Relaxed surfaces of Zr2TiNi2 (Pnnm)

Miller indices refer to the conventional cell with roughly a = 11.9 Å, b = 8.8 Å, c = 3.2 Å. A slab's termination, or an adsorbate's site, needn't be the most stable one. Unless it was free, the lattice is the bulk crystal's, which may come from another functional.

A (110) slab (16 Ni, 8 Ti and 16 Zr atoms), relaxed in r2SCAN:
40
Lattice="3.2194 0 0 0 14.762 0 0 0 29.5272" pbc="T T F"
Ti 1.61 7.729 7.771
Zr 1.61 4.291 8.061
Ni 0 6.265 8.553
Ti 0 1.763 9.443
Zr 0 9.119 9.79
Zr 0 13.071 9.859
Ni 0 4.212 10.012
Ni 1.61 0.357 10.417
Ni 1.61 11.101 10.44
Zr 1.61 6.434 10.721
Zr 1.61 3.037 11.871
Ni 1.61 9.024 12.032
Ni 1.61 13.097 11.967
Ni 0 5.132 12.401
Zr 0 0.346 12.634
Zr 0 11.08 12.62
Ti 0 7.639 13.22
Ni 0 3.13 14.031
Zr 1.61 5.279 14.474
Ti 1.61 13.194 14.565
Ti 1.61 1.568 14.962
Zr 1.61 9.483 15.053
Ni 0 11.633 15.496
Ti 0 7.123 16.307
Zr 0 3.683 16.908
Zr 0 14.416 16.893
Ni 0 9.63 17.127
Ni 1.61 5.738 17.495
Ni 1.61 1.665 17.56
Zr 1.61 11.725 17.656
Zr 1.61 8.328 18.807
Ni 1.61 3.661 19.087
Ni 1.61 14.405 19.111
Ni 0 10.55 19.516
Zr 0 1.691 19.668
Zr 0 5.643 19.737
Ti 0 12.999 20.084
Ni 0 8.497 20.974
Zr 1.61 10.471 21.466
Ti 1.61 7.033 21.756

A (120) slab (24 Ni, 12 Ti and 24 Zr atoms), relaxed in r2SCAN with the first 25 atoms held:
60
Lattice="3.2194 0 0 0 25.2488 0 0 0 28.7822" pbc="T T F"
Zr 1.61 14.871 11.821
Zr 0 11.988 11.864
Zr 1.61 5.963 12.632
Zr 0 25.068 12.727
Ni 1.61 22.943 12.818
Ni 0 16.701 13.006
Ti 0 3.312 13.154
Ti 1.61 9.644 13.207
Ni 0 7.883 13.739
Ni 1.61 20.524 13.733
Ni 1.61 1.634 13.907
Ni 0 14.274 13.901
Ti 1.61 12.514 14.432
Ti 0 18.846 14.486
Ni 0 5.456 14.634
Ni 1.61 24.463 14.822
Zr 0 22.338 14.912
Zr 1.61 16.194 15.008
Zr 1.61 7.286 15.819
Zr 0 10.169 15.776
Zr 0 0.91 16.002
Zr 1.61 3.792 15.959
Zr 1.61 20.133 16.77
Zr 0 13.989 16.866
Ni 1.61 11.865 16.956
Zr 0 6.939 7.873
Ni 1.61 8.699 8.645
Zr 0 10.847 8.61
Zr 1.61 17.174 8.567
Ti 0 14.296 9.139
Ti 1.61 20.577 9.2
Ni 0 18.93 9.594
Ni 1.61 6.343 9.736
Ni 1.61 12.689 9.721
Ni 0 0.066 10.119
Ti 0 4.627 10.435
Ni 0 16.521 10.41
Ti 1.61 23.531 10.438
Ni 1.61 10.302 10.589
Zr 1.61 2.083 10.899
Zr 0 8.251 10.858
Zr 0 21.204 11.618
Zr 1.61 18.369 11.731
Ni 0 5.636 17.25
Ti 0 17.507 17.302
Ti 1.61 23.775 17.329
Ni 1.61 9.484 17.909
Ni 0 22.068 17.887
Ni 1.61 15.796 18.047
Ni 0 3.226 18.067
Ti 1.61 1.556 18.41
Ti 0 7.871 18.494
Ni 0 19.671 18.785
Zr 0 11.318 18.996
Ni 1.61 13.416 18.995
Zr 1.61 4.978 19.099
Zr 1.61 21.422 19.868
Zr 0 15.165 19.998
Zr 1.61 18.046 20.048
Ni 0 19.865 21.215

A (100) slab (8 Ni, 4 Ti and 8 Zr atoms), relaxed in r2SCAN:
20
Lattice="3.2194 0 0 0 8.8349 0 0 0 26.8435" pbc="T T F"
Ni 0 1.053 7.922
Zr 0 3.613 8.801
Zr 0 7.379 9.122
Ti 1.61 1.037 9.635
Ni 1.61 5.457 9.683
Ni 1.61 3.214 10.772
Ti 1.61 7.783 11.646
Zr 0 5.151 11.842
Zr 0 1.623 12.261
Ni 1.61 3.434 13.317
Ni 0 7.852 13.526
Zr 1.61 6.04 14.582
Zr 1.61 0.734 15.002
Ti 0 3.366 15.198
Ni 0 7.631 16.071
Ni 0 1.039 17.161
Ti 0 5.455 17.209
Zr 1.61 2.962 17.721
Zr 1.61 8.031 18.042
Ni 1.61 5.471 18.921

A (010) slab (16 Ni, 8 Ti and 16 Zr atoms), relaxed in r2SCAN:
40
Lattice="3.2194 0 0 0 11.8263 0 0 0 34.0584" pbc="T T F"
Zr 1.61 7.495 7.76
Ni 0 6.235 9.182
Ni 0 8.799 9.262
Ti 1.61 10.493 9.425
Zr 1.61 4.246 9.936
Zr 1.61 7.536 11.073
Ti 1.61 1.132 11.45
Ni 0 2.938 11.637
Ni 0 5.489 11.566
Zr 0 10.258 11.89
Zr 1.61 4.456 13.347
Ni 1.61 11.509 13.55
Ni 1.61 8.894 13.664
Ti 0 7.057 13.822
Zr 0 1.683 14.186
Zr 0 10.204 15.342
Ti 0 4.829 15.932
Ni 1.61 0.408 15.971
Ni 1.61 2.999 15.962
Zr 1.61 7.512 16.405
Zr 0 1.599 17.654
Ni 0 6.321 18.087
Ni 0 8.912 18.096
Ti 1.61 10.742 18.126
Zr 1.61 4.291 18.716
Zr 1.61 7.596 19.873
Ti 1.61 1.144 20.237
Ni 0 2.981 20.394
Ni 0 5.595 20.508
Zr 0 10.369 20.711
Zr 1.61 4.345 22.169
Ni 1.61 8.851 22.422
Ni 1.61 11.403 22.493
Ti 0 7.045 22.608
Zr 0 1.623 22.985
Zr 0 10.16 24.123
Ti 0 4.58 24.633
Ni 1.61 2.885 24.796
Ni 1.61 0.322 24.876
Zr 0 1.581 26.298

A (221) slab (40 Ni, 20 Ti and 40 Zr atoms), relaxed in r2SCAN:
100
Lattice="10.9323 0 0 3.7923 12.9205 0 0 0 25.8066" pbc="T T F"
Ni 2.99 5.031 7.786
Zr 5.249 6.431 7.826
Ni 13.296 11.48 7.821
Ni 7.332 2.272 7.862
Ni 6.669 8.52 7.9
Zr 0.719 0.053 7.96
Zr 9.681 3.556 7.989
Zr 8.868 9.861 8.023
Ti 1.938 2.809 8.182
Ti 12.101 9.396 8.237
Zr 4.981 3.214 8.425
Zr 11.471 6.184 8.358
Zr 10.833 12.539 8.429
Ti 3.66 0.277 8.486
Ni 9.329 0.98 8.457
Ti 8.39 6.703 8.453
Zr 4.322 9.669 8.473
Ni 2.766 7.511 8.574
Ni 7.265 4.614 8.709
Ni 6.642 10.951 8.836
Ni 5.582 1.214 9.873
Ni 11.951 4.084 9.899
Ni 4.818 7.607 10.022
Ni 11.187 10.482 10.074
Zr 3.364 5.386 10.212
Ti 11.027 1.835 10.285
Zr 7.877 2.416 10.262
Ti 10.181 8.287 10.271
Zr 13.543 11.924 10.272
Zr 7.159 8.744 10.361
Zr 9.574 5.208 10.663
Ti 6.502 5.746 10.7
Zr 8.775 11.621 10.692
Ti 5.606 12.254 10.652
Zr 3.168 2.074 10.807
Ni 11.94 6.452 10.857
Ni 5.522 3.536 10.98
Zr 13.399 8.699 10.951
Ni 4.848 9.954 11.051
Ni 11.154 12.822 11.094
Ni 9.994 3.016 12.206
Ni 9.364 9.441 12.272
Ni 3.481 0.056 12.516
Zr 1.402 4.317 12.559
Ni 2.883 6.507 12.562
Zr 5.87 1.447 12.652
Zr 5.189 7.73 12.691
Zr 11.679 10.817 12.69
Ti 9.046 0.829 12.826
Ti 8.234 7.309 12.799
Ti 4.595 4.564 13.008
Ti 3.782 11.044 12.98
Zr 1.149 1.055 13.116
Zr 7.639 4.143 13.116
Ni 9.945 5.366 13.244
Zr 11.427 7.555 13.247
Zr 6.958 10.426 13.155
Ni 9.348 11.816 13.29
Ni 3.464 2.431 13.534
Ni 2.834 8.856 13.6
Ni 5.467 11.971 14.713
Ni 7.981 1.919 14.755
Ni 7.306 8.336 14.827
Zr 10.362 3.174 14.855
Ni 11.821 5.421 14.95
Zr 9.661 9.799 14.999
Zr 4.054 0.252 15.114
Ti 6.326 6.126 15.106
Zr 3.254 6.665 15.144
Ti 11.015 12.539 15.155
Zr 5.669 3.129 15.446
Ti 2.648 3.586 15.536
Zr 4.951 9.457 15.544
Ti 12.734 10.038 15.521
Zr 14.01 12.869 15.534
Zr 9.465 6.487 15.594
Ni 1.642 1.391 15.733
Ni 8.011 4.266 15.785
Ni 11.81 7.788 15.907
Ni 7.247 10.659 15.934
Ni 6.186 0.922 16.97
Ni 5.563 7.258 17.097
Ni 10.062 4.361 17.233
Zr 8.507 2.204 17.334
Ni 3.499 10.892 17.35
Ti 9.169 11.596 17.321
Ti 4.438 5.17 17.354
Zr 12.29 5.689 17.449
Zr 7.848 8.659 17.382
Zr 5.788 12.254 17.378
Ti 0.727 2.477 17.57
Ti 10.891 9.063 17.625
Zr 3.96 2.011 17.784
Zr 3.147 8.317 17.817
Zr 12.109 11.82 17.846
Ni 6.16 3.353 17.906
Ni 5.496 9.601 17.945
Ni 10.464 0.393 17.986
Zr 7.579 5.442 17.98
Ni 9.839 6.842 18.02

A (130) slab (32 Ni, 16 Ti and 32 Zr atoms), relaxed in r2SCAN with the first 40 atoms held:
80
Lattice="3.2194 0 0 0 36.5624 0 0 0 29.2071" pbc="T T F"
Ni 0 26.118 11.817
Zr 0 0.412 11.872
Ti 1.61 24.308 12.145
Zr 0 12.601 12.391
Ni 1.61 32.346 12.357
Zr 1.61 6.528 12.473
Ti 0 3.834 12.692
Zr 1.61 15.47 12.675
Zr 1.61 18.957 12.932
Ti 0 30.594 12.915
Zr 1.61 27.9 13.134
Ni 1.61 2.082 13.25
Zr 0 21.827 13.215
Ti 1.61 10.119 13.461
Zr 0 34.015 13.734
Ni 0 8.31 13.79
Ni 1.61 36.136 13.885
Ni 0 17.155 14.06
Ni 0 5.797 14.405
Ni 1.61 23.378 14.579
Ni 0 14.642 14.675
Zr 0 25.499 14.73
Ti 1.61 12.832 15.003
Zr 0 1.125 15.249
Ni 1.61 20.87 15.214
Zr 1.61 31.614 15.33
Zr 1.61 3.994 15.533
Ti 0 28.921 15.549
Zr 1.61 7.481 15.789
Ti 0 19.118 15.773
Zr 1.61 16.424 15.992
Zr 0 10.351 16.073
Ni 1.61 27.168 16.108
Ti 1.61 35.206 16.319
Zr 0 22.539 16.592
Ni 0 33.396 16.648
Ni 1.61 24.661 16.743
Ni 0 5.679 16.917
Ni 0 30.884 17.262
Ni 1.61 11.902 17.437
Zr 0 8.149 7.756
Ni 1.61 9.727 8.828
Ni 0 28.678 8.759
Zr 0 11.846 9.046
Ni 1.61 7.267 9.544
Zr 1.61 18.14 9.675
Ti 0 15.213 9.944
Zr 1.61 26.979 9.922
Ti 0 5.67 10.132
Zr 1.61 30.355 10.109
Ni 1.61 13.546 10.35
Zr 0 33.245 10.496
Ti 1.61 21.456 10.744
Ni 0 19.759 10.9
Zr 0 8.962 10.96
Ni 1.61 11.067 10.955
Ni 0 28.61 11.198
Ni 0 17.274 11.443
Ni 1.61 34.861 11.674
Zr 0 13.976 17.481
Ni 0 3.207 17.562
Ti 1.61 1.504 17.721
Ni 1.61 9.439 18.116
Zr 0 26.222 18.134
Zr 1.61 20.087 18.151
Ti 0 17.501 18.329
Zr 1.61 29.068 18.296
Ti 0 7.76 18.491
Zr 1.61 32.526 18.589
Zr 1.61 4.867 18.741
Ni 1.61 15.719 18.834
Ti 1.61 23.799 19.052
Ni 0 21.99 19.165
Zr 0 11.133 19.401
Ni 1.61 13.244 19.602
Ni 0 30.769 19.781
Ni 0 28.258 20.351
Zr 0 14.898 20.606
Ti 1.61 26.584 20.613
Zr 1.61 29.904 21.485
